Relaxed structures from a DFT study of an adatom of C on free-standing monolayer 2H-WS2

They can include metastable forms and reference structures, such as a clean host or a free molecule. Learned potentials proposed many of the starting structures, and made any amorphous part.

A slab (CS72W36, charge -1, net moment 1 μB), relaxed in r2SCAN+rVV10:
109
Lattice="19.0199 0 0 -9.5099 16.4717 0 0 0 19" pbc="T T F"
S 3.171 1.83 7.106
S 6.342 1.829 7.113
S 9.513 1.827 7.115
S 12.687 1.825 7.117
S 15.851 1.835 7.105
S 0.003 1.851 7.082
S -1.586 4.575 7.116
S 1.585 4.58 7.111
S 4.755 4.576 7.112
S 7.927 4.575 7.114
S 11.098 4.574 7.115
S 14.268 4.577 7.114
S -3.169 7.322 7.119
S -0.001 7.322 7.117
S 3.169 7.321 7.117
S 6.339 7.321 7.114
S 9.512 7.321 7.114
S 12.683 7.321 7.117
S -4.753 10.065 7.118
S -1.585 10.065 7.12
S 1.583 10.065 7.118
S 4.752 10.064 7.114
S 7.924 10.068 7.112
S 11.099 10.064 7.111
S -6.343 12.812 7.115
S -3.169 12.809 7.117
S -0.001 12.809 7.119
S 3.168 12.81 7.118
S 6.324 12.801 7.09
S 9.517 12.804 7.098
S 4.748 15.549 7.103
S -7.909 15.551 7.087
S -4.75 15.553 7.109
S -1.583 15.553 7.117
S 1.585 15.553 7.115
S 7.918 15.556 7.124
W 0.022 0.028 8.627
W 7.901 13.699 8.649
W 15.831 0 8.674
W -1.574 2.734 8.669
W 1.579 2.745 8.667
W 4.755 2.745 8.672
W 7.926 2.743 8.676
W 11.098 2.743 8.676
W 14.274 2.747 8.674
W -3.17 5.491 8.679
W 0.001 5.49 8.677
W 3.17 5.489 8.676
W 6.34 5.49 8.676
W 9.512 5.49 8.676
W 12.683 5.489 8.678
W -4.753 8.236 8.681
W -1.585 8.235 8.682
W 1.584 8.235 8.68
W 4.755 8.236 8.678
W 7.925 8.236 8.674
W 11.096 8.237 8.677
W -6.339 10.98 8.677
W -3.17 10.981 8.682
W 0 10.98 8.682
W 3.169 10.979 8.679
W 6.335 10.988 8.673
W 9.514 10.983 8.668
W -4.754 13.726 8.676
W -1.586 13.724 8.681
W 1.584 13.725 8.68
W 4.764 13.723 8.674
W 11.084 13.737 8.665
W -6.34 16.467 8.664
W -3.171 16.47 8.676
W 0.002 16.469 8.678
W 3.173 16.46 8.676
S 0 1.812 10.235
S 3.166 1.826 10.228
S 6.338 1.83 10.236
S 9.512 1.829 10.239
S 12.687 1.826 10.235
S 15.854 1.825 10.241
S -1.582 4.564 10.235
S 1.584 4.569 10.237
S 4.755 4.573 10.237
S 7.926 4.574 10.238
S 11.097 4.573 10.239
S 14.268 4.573 10.242
S -3.169 7.319 10.245
S 0 7.317 10.243
S 3.171 7.318 10.24
S 6.341 7.321 10.238
S 9.509 7.322 10.238
S 12.679 7.32 10.241
S -4.757 10.067 10.244
S -1.586 10.065 10.244
S 1.586 10.065 10.244
S 4.757 10.068 10.24
S 7.927 10.071 10.232
S 11.093 10.069 10.239
S -6.352 12.819 10.231
S -3.173 12.812 10.243
S 0 12.81 10.244
S 3.176 12.812 10.239
S 6.344 12.817 10.246
S 9.494 12.816 10.229
S -7.941 15.572 10.225
S -4.761 15.557 10.236
S -1.586 15.557 10.24
S 1.587 15.555 10.242
S 4.759 15.551 10.247
S 7.908 15.554 10.296
C 7.803 15.59 11.918

A slab (CS72W36, charge -1, net moment 1 μB), relaxed in r2SCAN+rVV10:
109
Lattice="19.0199 0 0 -9.5099 16.4717 0 0 0 19" pbc="T T F"
S 3.175 1.833 7.623
S 6.358 1.831 7.616
S 9.531 1.834 7.638
S 1.579 4.598 7.633
S 4.765 4.589 7.616
S 7.945 4.586 7.633
S 3.167 7.33 7.629
S 6.355 7.336 7.638
S 1.574 10.063 7.64
S 4.753 10.07 7.646
S -0.007 12.802 7.64
S -4.738 15.539 7.633
S -1.577 15.548 7.629
S 1.588 15.552 7.646
S -0.012 1.845 7.689
S 12.708 1.833 7.684
S -1.595 4.547 7.703
S 11.115 4.58 7.665
S 14.279 4.561 7.699
S -3.177 7.308 7.682
S -0.016 7.317 7.653
S 9.524 7.335 7.665
S 12.684 7.322 7.685
S -4.769 10.065 7.682
S -1.6 10.057 7.658
S 7.942 10.088 7.684
S 11.09 10.084 7.699
S -6.369 12.815 7.703
S -3.181 12.799 7.653
S 3.172 12.812 7.662
S 6.341 12.818 7.705
S -7.918 15.538 7.689
S 4.762 15.553 7.705
S 15.866 1.789 7.753
S 9.483 12.845 7.753
S 7.946 15.568 7.898
W 6.354 0.002 9.186
W 9.506 -0.001 9.197
W 7.934 2.748 9.188
W 11.099 2.746 9.222
W 1.604 2.782 9.195
W 4.774 2.756 9.172
W 0.007 5.498 9.224
W 3.179 5.501 9.186
W 6.347 5.496 9.188
W 9.517 5.494 9.215
W 12.685 5.489 9.245
W -4.752 8.237 9.247
W -1.587 8.234 9.228
W 1.58 8.235 9.202
W 4.752 8.232 9.197
W 7.928 8.238 9.222
W 11.097 8.241 9.245
W -3.172 10.979 9.228
W -0.008 10.976 9.208
W 3.155 10.969 9.209
W 6.321 10.963 9.234
W -4.745 13.727 9.224
W -1.588 13.722 9.202
W 1.567 13.718 9.209
W -6.298 16.469 9.195
W 3.145 16.463 9.234
W 0.124 0.07 9.319
W -1.565 2.733 9.298
W 14.274 2.74 9.273
W -3.168 5.489 9.259
W -6.339 10.982 9.258
W 9.511 10.991 9.273
W -7.925 13.749 9.298
W 4.732 13.713 9.257
W 7.855 13.684 9.35
W 6.268 16.432 9.349
S 6.348 1.837 10.743
S 3.207 1.851 10.745
S 4.766 4.577 10.743
S 9.5 1.828 10.763
S 12.659 1.826 10.804
S 0.077 1.889 10.835
S -1.565 4.594 10.82
S 1.612 4.595 10.768
S 7.922 4.573 10.757
S 11.086 4.572 10.789
S 14.263 4.58 10.823
S -3.162 7.328 10.808
S 0.01 7.326 10.782
S 3.171 7.317 10.758
S 6.334 7.312 10.763
S 9.503 7.314 10.789
S 12.68 7.32 10.807
S 4.728 10.038 10.776
S 7.911 10.049 10.804
S -4.744 10.068 10.808
S -1.581 10.068 10.785
S 1.574 10.056 10.77
S 11.099 10.061 10.823
S 6.257 12.723 10.848
S -6.313 12.818 10.82
S -3.16 12.816 10.782
S -0.013 12.805 10.77
S 3.129 12.787 10.785
S 1.548 15.546 10.776
S 4.638 15.528 10.848
S -7.834 15.593 10.835
S -4.724 15.569 10.767
S -1.587 15.559 10.758
S 15.849 1.828 10.866
S 9.508 12.811 10.866
S 7.466 15.291 11.241
C 8.9 16.118 11.384

A slab (CS72W36, charge -1, net moment 1 μB), relaxed in r2SCAN+rVV10:
109
Lattice="19.0199 0 0 -9.5099 16.4717 0 0 0 19" pbc="T T F"
S 3.16 1.833 7.486
S 6.331 1.835 7.471
S 9.504 1.83 7.466
S 12.678 1.825 7.471
S 15.848 1.831 7.498
S -1.576 4.567 7.497
S 1.586 4.561 7.499
S 4.743 4.58 7.492
S 7.913 4.581 7.476
S 11.088 4.579 7.466
S 14.268 4.578 7.471
S -3.162 7.318 7.475
S 0.009 7.305 7.498
S 3.169 7.314 7.502
S 6.33 7.326 7.491
S 9.499 7.327 7.476
S 12.677 7.325 7.466
S -4.751 10.063 7.464
S -1.574 10.058 7.476
S 1.595 10.06 7.492
S 4.76 10.069 7.502
S 7.915 10.073 7.493
S 11.086 10.07 7.471
S -6.343 12.811 7.467
S -3.161 12.805 7.463
S 0.012 12.804 7.476
S 3.188 12.811 7.498
S 6.353 12.817 7.499
S 9.502 12.818 7.486
S 1.59 15.55 7.474
S -7.954 15.573 7.517
S -4.758 15.559 7.467
S -1.581 15.553 7.464
S 4.767 15.552 7.497
S -0.013 1.8 7.56
S 7.944 15.582 7.561
W 3.187 0.004 9.041
W 12.674 0 9.041
W 4.752 2.745 9.044
W 7.92 2.745 9.032
W 11.088 2.746 9.028
W 14.248 2.755 9.041
W -3.174 5.495 9.042
W 6.335 5.492 9.048
W 9.505 5.492 9.033
W 12.675 5.495 9.028
W -4.754 8.236 9.029
W -1.582 8.233 9.044
W 7.921 8.238 9.049
W 11.093 8.239 9.032
W -6.335 10.979 9.027
W -3.165 10.977 9.029
W 0.004 10.978 9.044
W 9.508 10.983 9.045
W -4.745 13.72 9.024
W -1.58 13.723 9.029
W 1.588 13.725 9.044
W 11.1 13.709 9.041
W -3.166 16.468 9.027
W -0.001 16.47 9.029
W 15.839 0.029 9.087
W 18.998 0.012 9.147
W 1.578 2.749 9.054
W 17.404 2.739 9.086
W 0.006 5.476 9.066
W 3.161 5.484 9.066
W 1.586 8.233 9.06
W 4.753 8.236 9.062
W 3.172 10.981 9.06
W 6.34 10.991 9.067
W 4.769 13.728 9.066
W 7.918 13.73 9.055
S 3.17 1.83 10.614
S 6.343 1.823 10.597
S 9.505 1.829 10.59
S 12.661 1.836 10.598
S 15.795 1.861 10.642
S -1.606 4.592 10.626
S 1.576 4.558 10.643
S 4.758 4.569 10.614
S 7.927 4.572 10.599
S 11.091 4.577 10.59
S 14.249 4.588 10.598
S -3.176 7.326 10.601
S -0.004 7.317 10.617
S 3.167 7.318 10.626
S 6.343 7.319 10.617
S 9.513 7.32 10.599
S 12.678 7.324 10.591
S -4.752 10.065 10.59
S -1.587 10.067 10.601
S 1.581 10.068 10.618
S 4.756 10.069 10.627
S 7.932 10.065 10.615
S 11.103 10.067 10.597
S -6.323 12.801 10.592
S -3.164 12.807 10.59
S -0.002 12.812 10.601
S 3.17 12.816 10.617
S 6.35 12.827 10.643
S 9.51 12.811 10.614
S -7.851 15.513 10.596
S -4.738 15.547 10.592
S -1.583 15.554 10.59
S 1.577 15.558 10.601
S 4.73 15.566 10.626
S -0.148 1.846 10.861
S 7.835 15.675 10.862
C 18.465 0.319 11.537

A slab (CS72W36, charge -1, net moment 3 μB), relaxed in r2SCAN+rVV10:
109
Lattice="19.0199 0 0 -9.5099 16.4717 0 0 0 19" pbc="T T F"
S 0.003 1.838 7.096
S 3.171 1.829 7.101
S 6.342 1.83 7.1
S 9.511 1.83 7.1
S 12.681 1.829 7.101
S 15.85 1.838 7.095
S -1.584 4.574 7.103
S 1.588 4.577 7.101
S 4.756 4.576 7.1
S 7.926 4.574 7.1
S 11.097 4.575 7.1
S 14.265 4.578 7.101
S -3.168 7.321 7.101
S 0.001 7.321 7.102
S 3.171 7.32 7.101
S 6.342 7.32 7.099
S 9.511 7.321 7.099
S 12.681 7.32 7.101
S -4.754 10.066 7.101
S -1.584 10.065 7.102
S 1.586 10.066 7.101
S 4.754 10.064 7.1
S 7.926 10.065 7.101
S 11.099 10.064 7.101
S -6.339 12.81 7.103
S -3.168 12.81 7.102
S 0 12.811 7.101
S 3.171 12.81 7.103
S 6.336 12.805 7.094
S 9.517 12.806 7.095
S -7.915 15.554 7.096
S -4.752 15.556 7.101
S -1.584 15.555 7.101
S 1.585 15.556 7.1
S 4.748 15.554 7.095
S 7.926 15.555 7.128
W 0.028 0.015 8.657
W 6.343 -0.001 8.661
W 9.51 0 8.66
W 15.823 0.015 8.656
W -1.584 2.743 8.662
W 1.586 2.747 8.661
W 4.757 2.745 8.66
W 7.926 2.745 8.66
W 11.096 2.745 8.66
W 14.267 2.747 8.66
W -3.169 5.491 8.662
W 0.002 5.491 8.662
W 3.172 5.491 8.661
W 6.341 5.49 8.66
W 9.511 5.49 8.66
W 12.68 5.491 8.66
W -4.754 8.236 8.661
W -1.584 8.235 8.662
W 1.586 8.236 8.661
W 4.756 8.234 8.66
W 7.926 8.234 8.66
W 11.096 8.234 8.66
W -6.338 10.98 8.662
W -3.169 10.981 8.662
W 0.002 10.981 8.662
W 3.171 10.979 8.661
W 6.338 10.98 8.66
W 9.514 10.98 8.66
W -7.926 13.727 8.662
W -4.752 13.726 8.662
W -1.583 13.726 8.662
W 1.585 13.726 8.661
W 4.759 13.727 8.661
W 7.926 13.693 8.656
W -6.336 16.469 8.661
W 3.169 16.469 8.66
S 0.004 1.836 10.225
S 3.173 1.83 10.22
S 6.343 1.83 10.22
S 9.511 1.831 10.22
S 12.679 1.829 10.22
S 15.849 1.836 10.225
S -1.584 4.574 10.221
S 1.589 4.577 10.221
S 4.757 4.576 10.22
S 7.926 4.574 10.22
S 11.096 4.575 10.22
S 14.264 4.577 10.221
S -3.168 7.321 10.222
S 0.001 7.321 10.222
S 3.172 7.32 10.221
S 6.343 7.32 10.22
S 9.51 7.32 10.22
S 12.681 7.319 10.221
S -4.754 10.066 10.222
S -1.584 10.065 10.222
S 1.587 10.066 10.222
S 4.755 10.064 10.221
S 7.926 10.063 10.219
S 11.098 10.064 10.221
S -6.339 12.81 10.221
S -3.167 12.811 10.222
S 0.001 12.811 10.222
S 3.172 12.81 10.22
S 6.338 12.805 10.226
S 9.514 12.806 10.226
S -7.916 15.556 10.225
S -4.752 15.557 10.222
S -1.584 15.556 10.221
S 1.585 15.556 10.221
S 4.749 15.556 10.225
S 7.925 15.554 10.197
C 7.922 15.553 11.906

A slab (CS72W36, charge -1, net moment 1 μB), relaxed in HSE06:
109
Lattice="18.9535 0 0 -9.4768 16.4142 0 0 0 19" pbc="T T F"
S 0.003 1.848 7.087
S 3.16 1.825 7.112
S 6.32 1.823 7.119
S 9.479 1.822 7.121
S 12.641 1.82 7.123
S 15.796 1.83 7.112
S -1.58 4.56 7.122
S 1.58 4.565 7.117
S 4.739 4.562 7.119
S 7.899 4.56 7.121
S 11.059 4.559 7.122
S 14.218 4.562 7.121
S -3.158 7.297 7.125
S -0.001 7.298 7.124
S 3.157 7.297 7.123
S 6.317 7.296 7.121
S 9.478 7.296 7.121
S 12.638 7.296 7.124
S -4.737 10.031 7.124
S -1.58 10.031 7.127
S 1.577 10.031 7.125
S 4.735 10.03 7.121
S 7.896 10.033 7.118
S 11.06 10.03 7.118
S -6.32 12.767 7.121
S -3.158 12.765 7.123
S -0.001 12.765 7.125
S 3.157 12.766 7.124
S 6.301 12.757 7.098
S 9.485 12.76 7.105
S -7.88 15.495 7.092
S -4.733 15.499 7.115
S -1.578 15.5 7.123
S 1.579 15.499 7.122
S 4.731 15.496 7.11
S 7.888 15.502 7.128
W 0.021 0.029 8.624
W 6.317 -0.001 8.677
W 9.478 -0.001 8.68
W 15.775 0 8.677
W -1.569 2.726 8.67
W 1.574 2.736 8.668
W 4.738 2.736 8.673
W 7.899 2.735 8.678
W 11.059 2.734 8.678
W 14.223 2.738 8.676
W -3.159 5.472 8.681
W 0.001 5.472 8.679
W 3.158 5.471 8.678
W 6.318 5.472 8.678
W 9.478 5.472 8.678
W 12.638 5.471 8.68
W -4.737 8.208 8.683
W -1.579 8.207 8.684
W 1.578 8.207 8.682
W 4.738 8.208 8.68
W 7.897 8.208 8.676
W 11.057 8.209 8.679
W -6.318 10.943 8.679
W -3.16 10.943 8.684
W -0.001 10.943 8.684
W 3.158 10.942 8.681
W 6.313 10.95 8.675
W 9.48 10.945 8.67
W -4.738 13.679 8.677
W -1.58 13.677 8.683
W 1.578 13.678 8.682
W 4.746 13.676 8.676
W 7.873 13.653 8.652
W 11.047 13.689 8.667
W -6.318 16.411 8.665
W 3.162 16.405 8.678
S 0 1.804 10.229
S 3.155 1.82 10.224
S 6.316 1.824 10.233
S 9.479 1.824 10.236
S 12.642 1.821 10.233
S 15.799 1.821 10.237
S -1.576 4.549 10.232
S 1.578 4.554 10.234
S 4.738 4.557 10.234
S 7.898 4.559 10.235
S 11.058 4.558 10.236
S 14.217 4.558 10.239
S -3.159 7.294 10.242
S 0 7.293 10.24
S 3.159 7.294 10.238
S 6.319 7.296 10.236
S 9.476 7.297 10.235
S 12.635 7.295 10.238
S -4.741 10.033 10.241
S -1.58 10.031 10.242
S 1.58 10.031 10.241
S 4.74 10.033 10.237
S 7.899 10.036 10.23
S 11.054 10.035 10.236
S -6.33 12.776 10.229
S -3.163 12.768 10.24
S 0 12.767 10.242
S 3.164 12.768 10.236
S 6.322 12.774 10.242
S 9.462 12.771 10.225
S -7.915 15.52 10.219
S -4.745 15.504 10.233
S -1.581 15.503 10.237
S 1.581 15.502 10.239
S 4.741 15.497 10.244
S 7.875 15.497 10.3
C 7.777 15.526 11.913

A slab (CS72W36, charge -1, net moment 1 μB), relaxed in HSE06:
109
Lattice="18.9535 0 0 -9.4768 16.4142 0 0 0 19" pbc="T T F"
S 3.165 1.827 7.622
S 6.336 1.825 7.615
S 9.498 1.829 7.636
S 1.573 4.583 7.632
S 4.749 4.574 7.615
S 7.918 4.571 7.631
S 3.157 7.306 7.628
S 6.333 7.311 7.636
S 1.57 10.029 7.639
S 4.738 10.036 7.645
S -0.006 12.758 7.639
S -4.721 15.485 7.632
S -1.571 15.495 7.628
S 1.584 15.499 7.644
S -0.012 1.838 7.689
S 12.665 1.828 7.681
S -1.589 4.532 7.702
S 14.23 4.546 7.697
S 11.077 4.565 7.663
S -3.165 7.283 7.681
S -0.015 7.292 7.652
S 9.492 7.31 7.663
S 12.641 7.298 7.683
S -4.752 10.031 7.681
S -1.593 10.023 7.657
S 11.052 10.05 7.697
S 7.915 10.054 7.681
S -6.346 12.772 7.702
S -3.169 12.755 7.652
S 3.162 12.768 7.66
S 6.321 12.776 7.703
S -7.891 15.484 7.689
S 4.748 15.5 7.703
S 15.812 1.786 7.75
S 9.453 12.8 7.75
S 7.917 15.513 7.883
W 3.201 -0.001 9.189
W 6.333 0.003 9.18
W 9.474 -0.001 9.191
W 4.757 2.746 9.167
W 7.907 2.74 9.182
W 11.061 2.737 9.215
W 1.599 2.772 9.189
W 0.007 5.479 9.218
W 3.169 5.483 9.181
W 6.326 5.478 9.182
W 9.484 5.476 9.208
W 12.642 5.471 9.239
W -4.735 8.209 9.241
W -1.581 8.206 9.223
W 1.576 8.207 9.197
W 4.737 8.205 9.191
W 7.901 8.21 9.216
W 11.059 8.212 9.239
W -3.16 10.942 9.222
W -0.006 10.939 9.203
W 3.145 10.932 9.203
W 6.3 10.927 9.227
W -4.728 13.68 9.218
W -1.581 13.675 9.196
W 1.564 13.672 9.203
W 4.717 13.666 9.25
W 3.136 16.406 9.227
W 0.115 0.066 9.312
W -1.559 2.725 9.292
W 14.224 2.732 9.266
W -3.156 5.471 9.253
W -6.316 10.945 9.253
W 9.479 10.952 9.267
W 7.833 13.639 9.34
W -7.896 13.701 9.292
W 6.252 16.378 9.34
S 3.195 1.845 10.734
S 6.326 1.832 10.732
S 4.75 4.562 10.732
S 7.895 4.558 10.746
S 3.162 7.293 10.747
S -1.58 15.506 10.747
S 9.467 1.822 10.752
S 12.615 1.82 10.793
S 0.079 1.88 10.821
S -1.558 4.579 10.809
S 1.608 4.578 10.757
S 11.048 4.557 10.778
S 14.214 4.566 10.812
S -3.15 7.304 10.798
S 0.011 7.302 10.772
S 6.312 7.287 10.752
S 9.471 7.289 10.778
S 12.636 7.295 10.796
S -4.726 10.034 10.798
S -1.574 10.034 10.774
S 1.57 10.023 10.76
S 4.713 10.006 10.765
S 7.884 10.015 10.793
S 11.061 10.026 10.812
S 3.12 12.744 10.774
S 6.24 12.682 10.835
S -6.29 12.775 10.809
S -3.148 12.773 10.771
S -0.012 12.762 10.759
S -7.807 15.542 10.82
S -4.707 15.517 10.756
S 1.545 15.493 10.765
S 4.626 15.476 10.835
S 15.793 1.825 10.854
S 9.477 12.765 10.854
S 7.437 15.237 11.219
C 8.866 16.063 11.385

A slab (CS72W36, charge -2), relaxed in r2SCAN+rVV10:
109
Lattice="19.0199 0 0 -9.5099 16.4717 0 0 0 19" pbc="T T F"
S 0.002 1.845 7.066
S 3.164 1.826 7.094
S 6.339 1.827 7.097
S 9.511 1.827 7.097
S 12.686 1.826 7.094
S 15.847 1.846 7.066
S -1.585 4.57 7.102
S 1.582 4.579 7.095
S 4.753 4.576 7.097
S 7.925 4.575 7.097
S 11.098 4.575 7.097
S 14.268 4.579 7.095
S -3.168 7.323 7.102
S -0.002 7.323 7.102
S 3.168 7.322 7.102
S 6.338 7.322 7.097
S 9.512 7.322 7.097
S 12.683 7.322 7.102
S -4.752 10.066 7.103
S -1.585 10.066 7.107
S 1.582 10.066 7.103
S 4.75 10.066 7.095
S 7.925 10.073 7.094
S 11.1 10.066 7.095
S -6.344 12.813 7.102
S -3.168 12.808 7.103
S -0.001 12.808 7.103
S 3.174 12.813 7.102
S 6.327 12.8 7.066
S 9.523 12.801 7.066
S -7.909 15.55 7.066
S 4.74 15.55 7.066
S -4.753 15.551 7.095
S -1.585 15.553 7.102
S 1.583 15.551 7.095
S 7.925 15.556 7.107
W 0.029 0.014 8.621
W 15.823 0.017 8.621
W 17.434 2.718 8.647
W 4.779 13.739 8.647
W 7.924 13.693 8.622
W 11.072 13.74 8.647
W 1.571 2.745 8.651
W 4.753 2.743 8.656
W 7.925 2.743 8.658
W 11.097 2.743 8.656
W 14.279 2.745 8.651
W -3.17 5.492 8.662
W 0.001 5.492 8.662
W 3.167 5.488 8.66
W 6.339 5.491 8.658
W 9.512 5.491 8.658
W 12.683 5.488 8.661
W -4.752 8.237 8.666
W -1.585 8.235 8.668
W 1.582 8.237 8.666
W 4.755 8.239 8.661
W 7.925 8.238 8.656
W 11.095 8.239 8.661
W -6.338 10.979 8.662
W -3.17 10.981 8.668
W 0.001 10.981 8.668
W 3.168 10.979 8.662
W 6.333 10.992 8.651
W 9.517 10.993 8.651
W -4.753 13.725 8.662
W -1.585 13.722 8.666
W 1.583 13.725 8.662
W -6.346 16.459 8.651
W -3.173 16.469 8.661
W 0.003 16.469 8.661
W 3.177 16.459 8.651
S -0.001 1.807 10.221
S 3.16 1.824 10.211
S 6.337 1.829 10.22
S 9.513 1.829 10.22
S 12.69 1.824 10.211
S 15.851 1.808 10.222
S -1.585 4.553 10.213
S 1.581 4.569 10.223
S 4.753 4.572 10.22
S 7.925 4.575 10.22
S 11.097 4.572 10.22
S 14.27 4.569 10.223
S -3.169 7.318 10.23
S -0.001 7.318 10.23
S 3.171 7.319 10.223
S 6.342 7.323 10.22
S 9.509 7.323 10.22
S 12.679 7.319 10.223
S -4.756 10.067 10.23
S -1.585 10.065 10.23
S 1.587 10.067 10.23
S 4.758 10.072 10.223
S 7.925 10.077 10.211
S 11.092 10.072 10.223
S -6.359 12.821 10.213
S -3.172 12.811 10.23
S 0.003 12.811 10.23
S 3.189 12.822 10.213
S 6.359 12.823 10.223
S 9.491 12.823 10.222
S -7.945 15.566 10.223
S -4.762 15.555 10.223
S -1.585 15.558 10.223
S 1.593 15.555 10.223
S 4.776 15.566 10.222
S 7.924 15.554 10.351
C 7.923 15.55 11.934

A slab (CS72W36, charge -2), relaxed in r2SCAN+rVV10:
109
Lattice="19.0199 0 0 -9.5099 16.4717 0 0 0 19" pbc="T T F"
S 6.355 1.844 7.613
S 9.519 1.841 7.642
S 3.169 1.851 7.603
S 1.602 4.633 7.623
S 4.766 4.613 7.646
S -4.723 15.535 7.612
S -1.571 15.543 7.626
S -0.015 1.814 7.702
S 12.692 1.835 7.681
S -1.575 4.504 7.748
S 7.938 4.605 7.662
S 11.108 4.594 7.684
S 14.286 4.571 7.715
S -3.16 7.287 7.714
S -0.002 7.316 7.686
S 3.181 7.343 7.683
S 12.683 7.328 7.715
S 6.353 7.356 7.695
S 9.515 7.351 7.71
S -4.759 10.048 7.703
S -1.585 10.046 7.685
S 1.591 10.061 7.686
S 4.771 10.085 7.718
S 11.077 10.09 7.737
S -6.356 12.793 7.699
S -3.165 12.783 7.653
S 0.006 12.79 7.659
S 3.187 12.805 7.707
S -7.894 15.514 7.662
S 1.581 15.542 7.651
S 4.744 15.535 7.701
S 15.857 1.806 7.753
S 7.933 10.105 7.752
S 6.368 12.84 7.78
S 9.461 12.854 7.794
S 7.941 15.582 7.912
W 1.565 2.828 9.13
W 6.358 0.004 9.174
W 9.502 0 9.199
W 11.087 2.748 9.228
W 4.766 2.757 9.169
W 7.924 2.751 9.198
W 0.046 5.484 9.24
W 3.172 5.5 9.224
W 6.346 5.504 9.227
W 9.515 5.5 9.245
W 1.583 8.235 9.249
W -3.162 10.974 9.244
W -0.001 10.974 9.24
W -4.729 13.724 9.212
W -1.583 13.719 9.207
W 1.568 13.721 9.231
W -6.29 16.469 9.162
W 3.133 16.463 9.232
W 0.143 0.035 9.308
W 14.252 2.744 9.275
W -3.155 5.465 9.287
W 12.687 5.488 9.265
W -4.74 8.225 9.273
W -1.577 8.226 9.26
W 4.756 8.242 9.263
W 7.928 8.25 9.281
W 11.098 8.247 9.282
W -6.328 10.977 9.275
W 3.16 10.974 9.266
W 6.329 10.989 9.312
W 9.512 11.008 9.326
W -7.904 13.737 9.292
W 4.736 13.73 9.3
W 6.229 16.468 9.334
W 17.457 2.633 9.35
W 7.88 13.742 9.421
S 6.33 1.83 10.743
S 3.142 1.863 10.699
S -4.721 15.576 10.744
S 9.489 1.827 10.768
S 12.639 1.825 10.806
S -1.536 4.535 10.837
S 1.587 4.535 10.803
S 4.76 4.559 10.764
S 7.921 4.565 10.783
S 11.087 4.566 10.806
S 14.264 4.57 10.84
S -3.15 7.307 10.835
S 0.011 7.305 10.814
S 3.165 7.308 10.812
S 6.336 7.309 10.82
S 9.512 7.313 10.831
S 12.688 7.316 10.833
S -4.732 10.063 10.826
S -1.579 10.066 10.811
S 1.569 10.058 10.817
S 4.729 10.053 10.844
S -6.289 12.82 10.819
S -3.156 12.82 10.786
S -0.017 12.813 10.789
S 3.126 12.806 10.825
S -7.767 15.569 10.795
S -1.592 15.562 10.755
S 1.541 15.556 10.784
S 15.785 1.821 10.89
S 7.922 10.064 10.869
S 11.116 10.071 10.856
S 6.273 12.776 10.915
S 9.54 12.845 10.906
S 4.628 15.559 10.859
S -0.191 1.494 11.145
S 7.473 15.454 11.254
C 8.917 16.294 11.397

A slab (CS72W36, charge -2, net moment 2 μB), relaxed in r2SCAN+rVV10:
109
Lattice="19.0199 0 0 -9.5099 16.4717 0 0 0 19" pbc="T T F"
S 7.807 15.484 7.596
S 0.009 1.961 7.743
S -7.811 15.498 7.747
S 3.189 1.84 7.91
S 6.349 1.828 7.95
S 12.673 1.829 7.95
S 15.839 1.797 7.927
S -1.592 4.579 7.923
S 1.596 4.584 7.927
S 4.758 4.584 7.95
S 14.27 4.581 7.941
S 11.103 10.066 7.942
S -6.341 12.802 7.924
S 6.354 12.805 7.946
S 9.477 12.816 7.928
S -4.743 15.561 7.927
S 4.759 15.571 7.948
S 9.512 1.827 7.965
S 7.928 4.576 7.962
S 11.1 4.579 7.962
S -3.167 7.323 7.96
S 0 7.322 7.956
S 3.171 7.322 7.965
S 6.339 7.322 7.965
S 9.516 7.322 7.963
S 12.687 7.324 7.959
S -4.752 10.067 7.96
S -1.583 10.067 7.964
S 1.585 10.066 7.968
S 4.751 10.068 7.958
S 7.922 10.059 7.95
S -3.17 12.81 7.957
S 0 12.81 7.968
S 3.171 12.811 7.956
S -1.583 15.555 7.965
S 1.585 15.551 7.957
W 9.438 16.435 8.926
W -1.542 2.713 9.44
W -7.933 13.776 9.442
W 7.909 13.904 9.449
W 6.493 16.366 9.448
W 3.142 0.001 9.452
W 6.328 0 9.514
W 12.673 0.009 9.515
W 1.573 2.72 9.452
W 4.759 2.747 9.498
W 7.923 2.745 9.521
W 11.101 2.745 9.52
W 14.254 2.754 9.494
W -3.164 5.479 9.509
W -0.001 5.471 9.496
W 3.165 5.48 9.514
W 6.339 5.487 9.521
W 9.513 5.491 9.523
W 12.696 5.492 9.518
W -4.751 8.237 9.523
W -1.584 8.234 9.522
W 1.582 8.23 9.524
W 4.752 8.243 9.526
W 7.929 8.239 9.52
W 11.105 8.247 9.518
W -6.346 10.991 9.509
W -3.171 10.982 9.522
W -0.002 10.979 9.528
W 3.175 10.984 9.525
W 6.345 10.97 9.515
W 9.513 10.965 9.495
W -4.773 13.734 9.497
W -1.592 13.726 9.524
W 1.591 13.729 9.525
W 4.765 13.731 9.499
W 0.006 16.464 9.526
S 3.158 1.823 11.027
S 15.877 1.781 10.999
S -1.571 4.515 11.044
S -6.385 12.851 11.045
S 6.387 12.852 11.041
S 9.481 12.857 11.001
S 4.816 15.577 11.039
C 9.448 16.434 11.007
S 6.329 1.828 11.074
S 9.512 1.831 11.082
S 12.696 1.832 11.072
S 1.569 4.527 11.052
S 4.749 4.565 11.074
S 7.925 4.575 11.082
S 11.105 4.578 11.08
S 14.281 4.562 11.074
S -3.164 7.307 11.079
S -0.002 7.295 11.075
S 3.166 7.309 11.082
S 6.342 7.321 11.082
S 9.518 7.326 11.08
S 12.685 7.322 11.082
S -4.763 10.077 11.079
S -1.588 10.064 11.087
S 1.587 10.064 11.086
S 4.76 10.076 11.089
S 7.935 10.077 11.073
S 11.093 10.085 11.075
S -3.194 12.821 11.075
S 0 12.813 11.086
S 3.193 12.824 11.08
S -4.805 15.567 11.052
S -1.596 15.558 11.082
S 1.597 15.554 11.09
S 0.003 1.766 11.169
S -7.978 15.589 11.171
S 7.951 15.568 11.404
